Relaxed point defects in ZnMgO2 (P4/mmm)

Each is one defect in a periodic cell, named by the atoms that it adds and removes. Nearby atoms may have rearranged, and its site needn't be the most stable one. Unless it was free, the lattice is the bulk crystal's, which may come from another functional.

O in place of one Zn atom (Mg18O37Zn17, charge -1, atomic moments summing to 0.9 μB), loosely relaxed in r2SCAN:
72
Lattice="-2.9992 -2.9992 8.4692 5.9984 -5.9984 4.2346 2.9992 8.9977 0" pbc="T T T"
Mg 1.595 -1.558 2.033
O 3.099 -0.007 2.092
Mg 1.607 1.57 2.062
O 3.034 3.026 2.115
Mg 1.506 4.502 2.08
Mg 4.508 4.492 2.093
O 3.002 6.028 2.085
O 0.461 0.002 2.437
O 4.332 -4.35 4.179
Zn 6.016 -3.128 4.222
Zn 2.961 -2.969 4.202
O 1.566 -1.55 4.242
O 4.524 -1.486 4.216
Zn 5.96 -0.068 4.185
Zn 2.991 0.016 4.196
O 7.326 1.344 4.172
O 1.55 1.544 4.246
O 4.489 1.501 4.209
Zn 0.008 2.992 4.206
Zn 3.022 3.02 4.227
Zn 6.074 2.987 4.21
O 1.503 4.499 4.193
O 4.472 4.506 4.211
Zn 2.979 6.009 4.2
Zn -0.035 0.003 4.337
O 5.509 -5.994 5.578
Mg 4.414 -4.452 6.277
O -0.012 -2.988 6.326
O 2.982 -2.985 6.344
O 5.999 -3.023 6.324
Mg 4.497 -1.5 6.332
O 0.018 0.009 6.316
O 2.999 0.003 6.328
Mg 1.51 1.53 6.347
Mg 4.476 1.503 6.314
Mg 7.411 1.452 6.261
O -0.003 2.998 6.331
O 2.99 3.005 6.324
O 5.918 3.001 6.322
Mg 4.462 4.502 6.333
Mg -1.545 -1.549 6.401
Mg 1.5 -1.504 6.359
O 5.973 -0.022 6.363
Mg 1.458 4.536 6.379
Zn 2.994 -6.005 8.431
O 1.528 -4.496 8.439
O 4.507 -4.512 8.413
Zn 2.984 -3.003 8.449
O 1.523 -1.5 8.447
O 4.487 -1.53 8.434
Zn 0.025 0.036 8.447
Zn 3.006 -0.01 8.447
Zn 5.992 -0.01 8.449
O 4.475 1.511 8.436
O 7.511 1.521 8.396
Zn 3.021 2.982 8.429
Zn -0.001 3.128 8.45
Zn -0.095 -2.99 8.459
O -1.382 -1.396 8.461
O -1.495 1.499 8.456
O 1.491 1.479 8.45
O 1.614 4.404 8.451
Mg 1.534 -4.511 10.546
O 3.023 -3.021 10.529
O 5.992 0.002 10.452
O 3.012 -6.012 10.561
Mg 4.502 -4.496 10.592
Mg 1.539 -1.509 10.561
Mg 4.532 -1.473 10.587
O 3.003 -0.006 10.562
Mg 4.526 1.456 10.591
O 3.022 2.984 10.554

O in place of one Zn atom (Mg18O37Zn17, charge -3, atomic moments summing to 0.9 μB), loosely relaxed in r2SCAN:
72
Lattice="-2.9992 -2.9992 8.4692 5.9984 -5.9984 4.2346 2.9992 8.9977 0" pbc="T T T"
Mg 1.409 1.411 1.878
Mg 1.458 -1.481 2.063
O 3.016 -0.047 2.15
O 3.025 3.017 2.133
Mg 1.518 4.482 2.128
O 2.992 5.988 2.104
O 5.984 6.009 2.108
Mg 4.528 4.498 2.156
O -0.002 -0.061 2.279
O 6.033 -4.71 4.213
Zn 2.864 -2.946 4.24
Zn 6.006 -2.837 4.242
O 4.514 -1.487 4.239
Zn 2.955 0.013 4.212
Zn 5.986 -0.006 4.225
O 7.403 1.392 4.237
O 1.513 1.504 4.24
O 4.483 1.483 4.226
Zn 5.97 2.885 4.226
Zn 0.006 2.961 4.208
Zn 2.959 2.984 4.207
O 1.474 4.456 4.217
O 4.323 4.495 4.234
O 1.489 7.459 4.236
O 3.95 -4.483 4.262
O 1.506 -1.511 4.261
Zn -0.03 -0.017 4.254
Zn 2.935 5.993 4.258
Mg 4.573 -4.584 6.16
O 0.005 -3.044 6.334
O 0.034 0.033 6.301
O 3.01 -0.005 6.326
Mg 1.517 1.506 6.343
Mg 7.528 1.512 6.314
O 3.004 2.969 6.343
Mg 4.516 4.472 6.312
O 2.973 -2.985 6.372
O 5.998 -2.985 6.369
Mg 1.466 -1.507 6.4
Mg 4.478 -1.528 6.369
O 5.983 -0.024 6.362
Mg 4.488 1.478 6.354
O 5.975 2.94 6.389
O 0.001 2.97 6.36
Mg 1.468 4.501 6.381
Mg -1.599 -1.606 6.581
Zn 3.034 -3.032 8.45
Zn 3.022 -6.043 8.47
O 1.514 -4.518 8.455
O 4.489 -4.496 8.47
Zn 0.026 -3.137 8.455
O -0.903 -1.483 8.461
O 1.691 -1.501 8.466
O 4.528 -1.544 8.455
Zn 3.069 -0.02 8.496
Zn 6.002 -0.019 8.458
Zn 0.123 0.087 8.478
O -1.488 1.49 8.467
O 1.505 1.488 8.469
O 4.473 1.485 8.451
Zn 3.021 2.946 8.489
Zn 0.001 3.126 8.472
O 1.592 4.383 8.459
O 5.993 -0.078 10.427
O 3 -5.986 10.54
Mg 1.477 -1.518 10.535
Mg 1.491 -4.535 10.572
Mg 4.512 -4.515 10.571
O 2.994 -3.033 10.586
Mg 4.533 -1.496 10.617
O 2.995 -0.041 10.575
Mg 4.594 1.397 10.83

Mg in place of one O atom (Mg19O35Zn18, charge +2), loosely relaxed in r2SCAN:
72
Lattice="-2.9992 -2.9992 8.4692 5.9984 -5.9984 4.2346 2.9992 8.9977 0" pbc="T T T"
O 2.995 -2.967 2.115
O -0.002 0.007 2.107
O 2.96 0.003 2.121
Mg 4.473 1.501 2.103
O 2.955 3.006 2.085
O 2.983 5.958 2.053
Mg 1.441 -1.513 2.158
Mg 1.408 4.529 2.179
Mg 4.553 4.542 2.19
Mg 1.454 1.507 2.255
O 4.451 -4.492 4.226
Zn 6.112 -3.155 4.242
Zn 3.028 -2.993 4.245
O 1.455 -1.498 4.249
O 4.48 -1.513 4.248
O 7.36 -1.447 4.238
Zn -0.007 0.002 4.209
Zn 5.937 0.029 4.23
O 4.451 1.523 4.22
O 7.448 1.54 4.222
Zn 5.997 3.001 4.229
Zn 2.982 5.996 4.192
Zn 3.012 -0.008 4.256
O 1.482 1.492 4.29
Zn 2.991 3.014 4.271
O 1.493 4.511 4.262
O 4.453 4.545 4.251
Mg -1.75 -1.546 5.994
Mg 4.487 -4.506 6.343
Mg 1.583 -1.509 6.297
Mg 4.493 -1.527 6.327
O 5.963 0 6.346
Mg 4.488 1.492 6.342
Mg 7.475 1.52 6.293
O 5.981 2.997 6.323
Mg 4.517 4.484 6.324
O 2.977 -3.016 6.358
O 5.983 -3.008 6.384
O 2.984 -0.005 6.353
Mg 1.513 1.514 6.36
O -0.02 2.972 6.393
O 2.996 3.039 6.375
Mg 1.464 4.506 6.364
O -0.101 -2.887 6.502
O -0.067 -0.045 6.505
Mg -0.368 -1.413 7.897
O 7.512 1.48 8.343
Zn 3.008 -6.019 8.387
Zn 5.911 -0.068 8.406
O 1.59 -4.595 8.455
O 4.515 -4.543 8.487
Zn 3.007 -3.018 8.476
Zn 5.961 -3.013 8.502
Zn -2.843 -2.77 8.475
O 1.459 -1.56 8.474
O 4.46 -1.538 8.467
Zn 2.984 -0.053 8.465
O 1.641 1.533 8.463
O 4.523 1.465 8.463
Zn 3.058 2.898 8.472
Zn -0.074 3.219 8.451
O 1.446 4.503 8.478
Zn 0.089 -3.495 8.678
Zn 0.022 0.682 8.697
O 5.946 -0.023 10.544
O 2.978 -6.036 10.552
Mg 4.454 -4.509 10.584
O 2.964 -3.011 10.578
Mg 4.457 -1.491 10.602
O 2.954 0.006 10.581
Mg 4.453 1.476 10.588
Mg 1.56 -4.563 10.683

Mg in place of one O atom (Mg19O35Zn18, charge +4), relaxed in r2SCAN:
72
Lattice="-2.9992 -2.9992 8.4692 5.9984 -5.9984 4.2346 2.9992 8.9977 0" pbc="T T T"
O 0.085 0.121 1.824
O 2.965 0.049 2.041
Mg 1.559 -1.506 2.119
O 2.995 2.986 2.098
Mg 1.572 4.491 2.106
Mg 4.534 4.501 2.124
O 3.015 6.04 2.068
Mg 1.573 1.518 2.317
O 4.249 -4.508 4.229
Mg 6.094 -4.386 4.171
Zn 2.948 -2.987 4.23
Zn 5.987 -2.102 4.246
O 1.448 -1.438 4.204
O 4.284 -1.382 4.219
Zn 0.013 0.012 4.233
Zn 5.839 0.247 4.213
O 7.369 1.417 4.22
O 4.398 1.565 4.219
Zn 5.928 3.03 4.224
O 1.439 4.524 4.226
O 4.427 4.538 4.224
Zn 3.026 6.005 4.177
Zn 2.918 0.062 4.281
O 1.448 1.544 4.278
Zn -0.002 3.008 4.34
Zn 2.996 3.06 4.265
O 6.103 -3.152 5.941
Mg -1.4 -1.508 6.112
Mg 4.437 -4.511 6.311
O 5.973 -0.085 6.269
Mg 7.444 1.447 6.321
O 5.995 2.958 6.335
Mg 4.515 4.491 6.335
O 0.004 -2.979 6.381
O 2.999 -2.988 6.383
Mg 1.502 -1.503 6.353
Mg 4.405 -1.475 6.373
O 0.006 -0.034 6.371
O 2.99 0.013 6.399
Mg 1.541 1.511 6.376
Mg 4.47 1.512 6.359
O 0.022 3.046 6.406
O 3.024 3.004 6.363
Mg 1.572 4.501 6.358
Zn 3.021 -6.016 8.382
Zn 5.994 -0.034 8.367
O 7.505 1.503 8.382
O 1.597 -4.562 8.502
O 4.555 -4.54 8.45
Zn 0.14 -3.112 8.451
Zn 3.024 -3.037 8.468
O 1.444 -1.537 8.468
O 4.54 -1.549 8.478
Zn 0.175 0.02 8.466
Zn 3.042 -0.024 8.481
O -1.237 1.436 8.462
O 4.616 1.449 8.527
O 1.598 1.474 8.479
Zn 0.106 2.856 8.474
Zn 3.081 2.929 8.476
O 1.694 4.434 8.468
Zn 0.007 5.309 8.494
O 0.027 -5.995 10.574
Mg 1.442 -4.483 10.568
Mg 4.564 -4.524 10.591
O 2.987 -3.076 10.618
Mg 4.433 -1.567 10.59
Mg 1.468 -1.49 10.56
O 3.007 -0.055 10.551
Mg 4.435 1.478 10.601
O 3.117 -6.122 10.962
O 6.136 0.171 10.96

Mg in place of one O atom (Mg19O35Zn18, charge -2), loosely relaxed in r2SCAN:
72
Lattice="-2.9992 -2.9992 8.4692 5.9984 -5.9984 4.2346 2.9992 8.9977 0" pbc="T T T"
O 0.015 -0.001 2.142
O 5.98 5.982 2.139
Mg 1.424 -1.568 2.207
Mg 1.577 1.501 2.199
Mg 4.516 4.512 2.221
Mg 1.415 4.562 2.234
O 2.96 5.984 2.171
O 3.065 -0.081 2.386
O 3.041 3.063 2.388
O 4.394 -4.499 4.234
Zn 6.387 -3.265 4.178
Zn 3.064 -2.998 4.24
O 1.493 -1.528 4.22
Zn -0.015 0.001 4.206
Zn 5.89 0.058 4.222
O 7.489 1.617 4.212
Zn 6.01 3.021 4.23
Zn 2.97 5.993 4.239
O 4.542 -1.546 4.281
O 7.401 -1.169 4.25
Zn 3.023 0 4.315
O 1.47 1.493 4.293
O 4.524 1.532 4.272
Zn 2.994 3.023 4.346
O 1.456 4.518 4.282
O 4.499 4.548 4.299
Mg -1.79 -1.502 5.969
Mg 1.648 -1.511 6.209
Mg 4.53 -4.492 6.298
O 3.018 -3.019 6.33
O -0.056 -2.888 6.264
Mg 4.53 -1.55 6.32
O -0.04 -0.101 6.251
O 3.009 0.025 6.312
Mg 7.476 1.547 6.274
O -0.041 2.97 6.329
Mg 1.466 -4.452 6.361
O 6.028 -3 6.398
O 5.95 0.019 6.375
Mg 1.431 1.471 6.387
Mg 4.486 1.517 6.352
O 2.973 3.01 6.36
O 5.964 3.023 6.353
Mg 1.457 4.515 6.375
Mg -0.245 -1.487 7.793
O 1.666 -1.511 8.318
O 7.443 1.522 8.297
Zn 2.939 -5.948 8.379
O 4.474 -4.496 8.44
Zn -2.623 -2.707 8.412
O 4.482 -1.544 8.428
Zn 5.902 -0.045 8.402
O 4.443 1.482 8.445
O 1.445 -4.522 8.455
Zn 2.966 -3.021 8.455
Zn 5.975 -3.018 8.483
Zn 2.964 -0.027 8.462
O 1.491 1.44 8.495
Zn 2.973 2.875 8.491
Zn -0.138 3.133 8.461
O 1.451 4.176 8.485
Zn -0.183 -3.43 8.876
Zn -0.192 0.467 8.873
O 2.921 -5.958 10.412
O 5.91 -0.04 10.427
Mg 1.459 -1.497 10.515
Mg 4.463 -4.508 10.578
O 2.967 -2.988 10.555
Mg 4.456 -1.488 10.58
O 2.961 -0.001 10.574
Mg 4.46 1.481 10.63
Mg 1.527 -4.539 10.698

Mg in place of one O atom (Mg19O35Zn18, charge +3, atomic moments summing to 0.5 μB), loosely relaxed in r2SCAN:
72
Lattice="-2.9992 -2.9992 8.4692 5.9984 -5.9984 4.2346 2.9992 8.9977 0" pbc="T T T"
O 0.057 0.065 1.912
Mg 1.557 -1.517 2.134
O 2.98 0.034 2.08
O 3.007 2.993 2.122
Mg 1.567 4.496 2.115
Mg 4.527 4.484 2.113
O 3.014 6.03 2.082
Mg 1.582 1.511 2.278
Mg 6.222 -4.356 4.142
O 4.349 -4.515 4.23
Zn 2.973 -3.009 4.233
Zn 5.961 -2.134 4.25
O 1.453 -1.457 4.211
O 4.286 -1.39 4.221
Zn 0.009 0.007 4.21
Zn 5.863 0.243 4.218
O 7.385 1.43 4.229
O 4.421 1.56 4.228
Zn 5.964 3.043 4.232
O 1.456 4.52 4.221
O 4.465 4.526 4.227
Zn 3.038 5.994 4.186
Zn 2.923 0.057 4.274
O 1.454 1.537 4.258
Zn 0.001 3.002 4.307
Zn 3.008 3.049 4.26
O 6.072 -3.098 6.026
Mg -1.383 -1.517 6.134
Mg 4.46 -4.506 6.308
O 0.014 -2.994 6.349
Mg 1.517 -1.505 6.343
O 5.977 -0.066 6.28
O 0.018 -0.026 6.341
Mg 7.455 1.462 6.342
O 5.994 2.971 6.342
Mg 1.563 4.489 6.345
Mg 1.508 -4.499 6.353
O 3.007 -2.994 6.37
Mg 4.42 -1.48 6.385
O 2.996 0.013 6.388
Mg 1.525 1.496 6.375
Mg 4.474 1.512 6.36
O 0.02 3.034 6.391
O 3.015 2.997 6.358
Zn 3.004 -5.998 8.399
Zn 5.996 -0.02 8.403
O 7.491 1.503 8.401
O 1.558 -4.538 8.494
O 4.535 -4.53 8.452
Zn 0.029 -3.003 8.454
Zn 3.004 -3.033 8.467
O 1.502 -1.536 8.468
O 4.547 -1.539 8.475
Zn 0.072 -0.064 8.464
Zn 3.016 -0.024 8.479
O 1.566 1.448 8.476
O -1.278 1.457 8.464
O 4.589 1.467 8.519
Zn 0.105 2.847 8.471
Zn 3.062 2.94 8.474
O 1.646 4.423 8.47
Zn -0.004 5.374 8.492
O 0.023 -6.009 10.58
Mg 1.43 -4.474 10.55
Mg 4.566 -4.516 10.582
O 2.993 -3.068 10.625
Mg 1.486 -1.49 10.569
Mg 4.461 -1.543 10.582
O 3.013 -0.045 10.566
Mg 4.455 1.479 10.606
O 6.091 0.093 10.843
O 3.098 -6.096 10.901

Mg in place of one O atom (Mg19O35Zn18, charge -1, atomic moments summing to 0.7 μB), loosely relaxed in r2SCAN:
72
Lattice="-2.9992 -2.9992 8.4692 5.9984 -5.9984 4.2346 2.9992 8.9977 0" pbc="T T T"
O 0.02 0.007 2.141
O 5.989 5.983 2.14
Mg 1.426 -1.57 2.204
Mg 1.547 1.512 2.224
Mg 4.52 4.511 2.213
Mg 1.408 4.573 2.241
O 2.961 5.977 2.169
O 3.036 -0.042 2.296
O 3.033 3.049 2.347
O 4.495 -4.482 4.232
Zn 6.363 -3.22 4.22
Zn 3.079 -3.009 4.238
O 1.505 -1.519 4.215
Zn -0.014 -0.001 4.207
Zn 5.892 0.076 4.227
O 7.505 1.637 4.215
Zn 6.025 3.033 4.232
Zn 2.982 5.992 4.234
O 4.516 -1.523 4.268
O 7.387 -1.164 4.251
Zn 3.02 -0.002 4.282
O 1.475 1.489 4.291
O 4.509 1.526 4.26
Zn 2.994 3.02 4.331
O 1.462 4.518 4.283
O 4.523 4.539 4.288
Mg -1.77 -1.513 5.951
Mg 1.644 -1.515 6.209
Mg 4.525 -4.491 6.319
O 3.018 -3.015 6.333
O -0.045 -2.896 6.277
Mg 4.522 -1.533 6.321
O -0.05 -0.11 6.257
O 3 0.015 6.324
Mg 4.481 1.514 6.348
Mg 7.476 1.551 6.279
O -0.037 2.971 6.332
O 5.968 3.029 6.343
Mg 1.476 -4.462 6.355
O 6.017 -2.993 6.401
O 5.948 0.025 6.373
Mg 1.438 1.465 6.381
O 2.978 3.009 6.358
Mg 1.46 4.504 6.369
Mg -0.259 -1.472 7.781
O 7.445 1.521 8.293
Zn 2.943 -5.954 8.389
Zn -2.673 -2.756 8.428
O 1.606 -1.529 8.371
O 4.468 -1.532 8.437
Zn 5.9 -0.044 8.405
O 1.457 -4.524 8.466
O 4.468 -4.501 8.453
Zn 2.965 -3.017 8.463
Zn 5.968 -3.014 8.491
Zn 2.954 -0.043 8.461
O 1.483 1.417 8.494
O 4.457 1.49 8.451
Zn 2.97 2.846 8.482
Zn -0.141 3.131 8.46
O 1.459 4.162 8.495
Zn -0.182 -3.472 8.813
Zn -0.211 0.485 8.855
O 2.947 -5.979 10.475
Mg 1.479 -1.492 10.545
O 5.924 -0.026 10.452
Mg 4.461 -4.502 10.58
O 2.965 -2.988 10.561
Mg 4.459 -1.487 10.583
O 2.972 0.006 10.583
Mg 4.463 1.487 10.612
Mg 1.528 -4.537 10.685

Zn in place of one O atom (Mg18O35Zn19, charge -2), relaxed in r2SCAN:
72
Lattice="-2.9992 -2.9992 8.4692 5.9984 -5.9984 4.2346 2.9992 8.9977 0" pbc="T T T"
Mg 1.51 -1.475 2.087
Mg 1.508 4.481 2.098
O 3.008 6.007 2.141
O 0.019 0.015 2.21
Mg 4.518 4.509 2.151
O 3.06 -0.039 2.308
O 3.06 3.033 2.302
Mg 1.576 1.514 2.378
O 4.282 -4.482 4.237
Zn 2.961 -2.976 4.241
Zn 5.943 -2.932 4.203
O 1.513 -1.508 4.242
O 7.496 -1.245 4.242
Zn 0.001 0.002 4.232
Zn 5.989 0.044 4.229
O 7.502 1.584 4.226
Zn 5.957 3.019 4.223
O 1.5 4.501 4.231
Zn 2.998 5.991 4.191
O 4.54 -1.531 4.264
Zn 3.019 -0.026 4.303
O 1.519 1.501 4.338
O 4.549 1.496 4.268
Zn 0.002 3.01 4.272
Zn 3.013 3.037 4.304
O 4.485 4.517 4.253
Mg -1.575 -1.51 6.085
O -0.01 -3.003 6.228
Mg 1.5 -4.472 6.327
Mg 4.529 -4.486 6.315
O 2.999 -2.997 6.349
O -0.018 -0.009 6.253
O 3.015 -0.001 6.329
Mg 4.499 1.502 6.348
Mg 7.51 1.51 6.326
O -0.007 2.993 6.322
O 3.01 2.994 6.34
Mg 1.468 -1.507 6.384
Mg 4.501 -1.523 6.369
O 5.988 0.01 6.357
Mg 1.49 1.493 6.371
O 5.985 3.003 6.367
Mg 1.491 4.521 6.363
O 6.01 -2.993 6.469
Zn 2.979 -5.968 8.394
O 1.459 -4.464 8.434
O 4.515 -1.514 8.445
Zn 5.985 -0.034 8.394
O 4.45 1.507 8.429
O 7.479 1.502 8.36
O 4.486 -4.487 8.456
Zn 0.054 -3.069 8.495
Zn 3.039 -3.019 8.458
Zn -1.495 -1.499 8.465
O 1.719 -1.51 8.461
Zn 3.043 -0.016 8.474
O 1.497 1.42 8.472
Zn 0 3.003 8.465
Zn 3.008 2.957 8.468
O 1.503 4.248 8.454
Zn 0.085 0.045 8.553
O 2.939 -5.958 10.39
O 5.94 -0.028 10.396
Mg 4.483 -1.505 10.547
O -0.001 -5.994 10.58
Mg 1.501 -4.497 10.584
Mg 4.488 -4.52 10.611
O 3.001 -2.997 10.587
Mg 1.5 -1.504 10.566
O 3 0.002 10.584
Mg 4.496 1.507 10.599
Zn 5.916 -0.039 12.613

Zn in place of one O atom (Mg18O35Zn19, charge -4), loosely relaxed in r2SCAN:
72
Lattice="-2.9992 -2.9992 8.4692 5.9984 -5.9984 4.2346 2.9992 8.9977 0" pbc="T T T"
Mg 1.599 -1.651 2.055
Zn -0.004 0.005 2.116
O 3.212 -0.004 2.091
Mg 1.669 1.577 2.09
O 3.066 2.983 2.103
Mg 4.53 4.443 2.13
Mg 1.498 4.498 2.115
O 3.022 5.771 2.108
Mg 4.558 1.498 2.15
O 4.35 -4.349 4.097
Zn 2.891 0 4.149
Zn 2.997 -2.997 4.234
O 4.509 -1.484 4.225
Zn 5.922 -0.057 4.223
O 7.334 1.342 4.161
O 4.499 1.501 4.235
Zn 0.016 2.89 4.173
Zn 3.075 3.056 4.245
O 1.494 4.507 4.242
O 4.484 4.487 4.243
Zn 2.984 6.118 4.164
Zn 6.011 -3.128 4.309
Zn -0.031 0.016 4.254
O 1.663 1.655 4.304
Zn 6.112 3 4.323
O 1.643 -1.645 4.364
Mg -1.501 -1.498 6.349
Mg 4.464 -1.441 6.338
O 0.026 0.038 6.251
Mg 1.507 1.536 6.339
Mg 4.438 1.505 6.319
O -0.002 2.999 6.35
O 2.996 2.992 6.346
Mg 1.508 4.469 6.306
Mg 4.392 -4.342 6.421
O -0.004 -2.995 6.353
O 2.97 -2.957 6.418
O 5.97 -2.767 6.362
Mg 1.492 -1.497 6.375
O 2.991 0.013 6.356
O 5.929 0.019 6.365
Mg 7.334 1.417 6.381
O 5.782 3.008 6.38
Mg 4.44 4.522 6.364
O -1.291 -1.323 8.321
O 1.654 4.317 8.312
Zn 3.109 -5.979 8.42
O 1.504 1.462 8.437
Zn 3.077 2.959 8.425
Zn 0.031 5.982 8.438
O 1.497 -4.496 8.469
Zn -0.111 -3.017 8.516
Zn 2.917 -2.953 8.512
O 1.528 -1.478 8.457
O 4.489 -1.459 8.499
Zn 5.941 -0.082 8.485
Zn 2.997 0.003 8.468
Zn 0.054 0.084 8.451
O -1.498 1.49 8.459
O 4.468 1.483 8.479
Zn -0.017 3.109 8.528
O 4.339 -4.313 8.622
O 7.291 1.322 8.611
O 3.022 2.962 10.517
O 3.001 -6.001 10.58
Mg 1.555 -4.52 10.573
Mg 4.487 -4.469 10.629
O 2.999 -2.99 10.591
Mg 4.488 -1.535 10.596
O 3.005 -0.01 10.58
Mg 4.503 1.501 10.559
O 5.97 -0.037 10.679

Zn in place of one O atom (Mg18O35Zn19, charge +3, atomic moments summing to 0.9 μB), loosely relaxed in r2SCAN:
72
Lattice="-2.9992 -2.9992 8.4692 5.9984 -5.9984 4.2346 2.9992 8.9977 0" pbc="T T T"
Mg 1.493 -1.479 2.104
O 2.957 0.042 2.09
O 0.037 0.052 2.061
Mg 4.483 1.499 2.12
O 2.961 2.977 2.091
Mg 1.484 4.492 2.108
Mg 4.52 4.527 2.124
O 2.997 5.999 2.075
Mg 1.503 1.516 2.455
O 4.543 -4.49 4.226
Zn 2.943 -2.982 4.232
Zn 5.818 -2.834 4.24
O 1.463 -1.466 4.232
O 4.435 -1.468 4.234
Zn -0.01 0.001 4.233
Zn 5.954 0.024 4.231
O 4.452 1.511 4.229
O 7.444 1.457 4.223
Zn 8.808 2.838 4.217
Zn 5.94 3.006 4.219
O 1.492 4.499 4.234
O 4.487 4.525 4.22
Zn 3 5.989 4.176
Zn 2.989 0.004 4.302
Zn 3.013 3.033 4.286
O 1.482 1.504 4.362
Mg -1.516 -1.515 6.014
Mg 4.494 -4.5 6.339
O 2.991 -2.997 6.35
O 6.017 -3.033 6.333
O 5.974 -0.025 6.324
Mg 7.463 1.473 6.323
O 6.002 2.998 6.304
Mg 4.52 4.492 6.322
O -0.034 -2.967 6.371
Mg 1.486 -1.497 6.363
Mg 4.465 -1.492 6.38
O -0.053 -0.047 6.405
O 2.98 -0.002 6.4
Mg 1.522 1.526 6.38
Mg 4.489 1.499 6.352
O -0.011 2.998 6.395
O 3.008 3.028 6.377
Mg 1.496 4.508 6.36
O 7.496 1.5 8.341
Zn 2.989 -5.996 8.405
Zn 5.97 -0.032 8.415
O 1.542 -4.529 8.468
O 4.519 -4.529 8.47
Zn 0.161 -3.161 8.462
Zn 3.036 -3.016 8.467
Zn 5.977 -2.984 8.531
Zn -1.514 -1.502 8.472
O 1.44 -1.507 8.475
O 4.491 -1.522 8.481
Zn 3.037 -0.002 8.484
Zn 0.168 0.16 8.484
O -1.517 1.426 8.471
O 1.532 1.543 8.479
O 4.529 1.49 8.473
Zn -0.012 2.998 8.469
Zn 3.023 2.973 8.47
O 1.497 4.572 8.466
O 0.006 -5.972 10.583
O 3.028 -6.04 10.614
Mg 1.493 -4.499 10.585
Mg 4.488 -4.516 10.598
O 2.974 -3.021 10.587
Mg 4.464 -1.53 10.576
O 2.993 0 10.586
O 6.019 0.027 10.61
Mg 4.497 1.506 10.581

Zn in place of one O atom (Mg18O35Zn19, charge +1, atomic moments summing to 0.8 μB), loosely relaxed in r2SCAN:
72
Lattice="-2.9992 -2.9992 8.4692 5.9984 -5.9984 4.2346 2.9992 8.9977 0" pbc="T T T"
Mg 1.492 -1.477 2.101
O 0.017 0.024 2.143
O 2.977 0.027 2.12
Mg 4.485 1.505 2.12
Mg 1.497 4.493 2.11
Mg 4.511 4.523 2.137
O 2.995 6.007 2.09
O 3.018 3.028 2.226
Mg 1.522 1.535 2.406
O 4.432 -4.454 4.226
Zn 2.948 -2.977 4.234
Zn 5.831 -2.858 4.234
O 1.483 -1.484 4.231
O 4.448 -1.462 4.235
O 7.442 -1.464 4.238
Zn -0.011 0.001 4.234
Zn 5.977 0.038 4.234
O 4.485 1.502 4.243
O 7.475 1.509 4.227
Zn 8.865 2.902 4.188
Zn 5.955 3.018 4.226
O 1.492 4.499 4.234
O 4.49 4.533 4.245
Zn 2.999 5.991 4.187
Zn 2.995 0.002 4.283
O 1.49 1.507 4.336
Zn 3.016 3.037 4.29
Mg -1.541 -1.532 6.063
Mg 4.507 -4.503 6.336
O 6.006 -3.01 6.349
O -0.033 -0.026 6.325
O 5.977 -0.014 6.343
Mg 7.481 1.495 6.335
O 5.995 3 6.327
Mg 4.514 4.496 6.331
O -0.023 -2.982 6.354
O 2.99 -3 6.35
Mg 1.478 -1.493 6.365
Mg 4.464 -1.495 6.37
O 2.987 0.005 6.376
Mg 1.495 1.505 6.368
Mg 4.494 1.5 6.351
O -0.015 2.997 6.379
O 3.005 3.009 6.36
Mg 1.491 4.506 6.358
Zn 2.985 -5.997 8.42
Zn 5.968 -0.037 8.414
O 7.489 1.494 8.367
O 1.532 -4.535 8.466
O 4.497 -4.511 8.47
Zn 0.149 -3.14 8.468
Zn 3.032 -3.02 8.465
Zn 5.98 -2.987 8.517
Zn -1.513 -1.501 8.469
O 1.546 -1.543 8.475
O 4.489 -1.531 8.456
Zn 3.023 -0.018 8.477
Zn 0.113 0.099 8.514
O 1.503 1.492 8.475
O 4.495 1.498 8.458
Zn -0.012 2.999 8.469
Zn 3.003 2.962 8.469
O 1.536 4.463 8.464
O 5.965 -0.03 10.476
O 0.004 -5.984 10.577
O 3.003 -6.02 10.583
Mg 1.49 -4.496 10.586
Mg 4.493 -4.521 10.601
O 2.981 -3.015 10.593
Mg 4.465 -1.519 10.564
O 2.989 0.003 10.586
Mg 4.499 1.494 10.581

Zn in place of one O atom (Mg18O35Zn19, charge -1, atomic moments summing to 0.8 μB), relaxed in r2SCAN:
72
Lattice="-2.9992 -2.9992 8.4692 5.9984 -5.9984 4.2346 2.9992 8.9977 0" pbc="T T T"
Mg 1.505 -1.476 2.091
Mg 1.51 4.494 2.109
O 3.005 6.012 2.123
O 0.026 0.026 2.195
O 3.023 -0.002 2.212
Mg 4.519 4.515 2.154
O 3.058 3.041 2.305
Mg 1.554 1.548 2.394
O 4.352 -4.456 4.232
Zn 2.965 -2.973 4.24
Zn 5.912 -2.89 4.238
O 1.513 -1.499 4.233
O 4.502 -1.498 4.248
O 7.464 -1.295 4.24
Zn 0.001 0.002 4.231
Zn 5.99 0.053 4.227
O 7.505 1.571 4.22
Zn 5.973 3.028 4.227
O 1.499 4.501 4.231
Zn 3.007 5.985 4.19
Zn 3.012 -0.009 4.279
O 1.512 1.505 4.341
O 4.532 1.491 4.258
Zn 3.021 3.04 4.308
O 4.506 4.526 4.257
Mg -1.555 -1.544 6.068
Mg 1.515 -4.487 6.331
Mg 4.524 -4.496 6.327
O -0.003 -3.006 6.268
O 3.001 -2.999 6.349
O -0.023 -0.026 6.267
O 3.003 0.002 6.345
Mg 4.5 1.5 6.349
Mg 7.508 1.518 6.324
O -0.006 2.993 6.339
O 3.013 2.993 6.344
O 6 -2.986 6.429
Mg 1.478 -1.502 6.371
Mg 4.482 -1.506 6.366
O 5.987 0.007 6.353
Mg 1.488 1.487 6.373
O 5.993 3.004 6.353
Mg 1.493 4.507 6.354
Zn 2.988 -5.987 8.42
O 1.499 -4.499 8.449
O 4.493 -1.524 8.441
Zn 5.976 -0.037 8.389
O 4.465 1.512 8.44
O 7.488 1.498 8.356
O 4.485 -4.496 8.465
Zn 0.089 -3.108 8.459
Zn 3.034 -3.021 8.459
Zn 5.991 -2.983 8.508
Zn -1.499 -1.496 8.466
O 1.647 -1.539 8.467
Zn 3.025 -0.027 8.472
O 1.494 1.433 8.477
Zn 0.001 3.001 8.465
Zn 3.009 2.951 8.47
O 1.534 4.299 8.457
Zn 0.08 0.065 8.569
O 5.941 -0.04 10.392
O 2.977 -5.988 10.486
Mg 4.476 -1.511 10.544
O 0.006 -5.993 10.582
Mg 1.497 -4.498 10.584
Mg 4.499 -4.52 10.607
O 2.993 -3.006 10.585
Mg 1.502 -1.496 10.578
O 3 0.004 10.584
Mg 4.501 1.501 10.588
Zn 5.92 -0.059 12.598
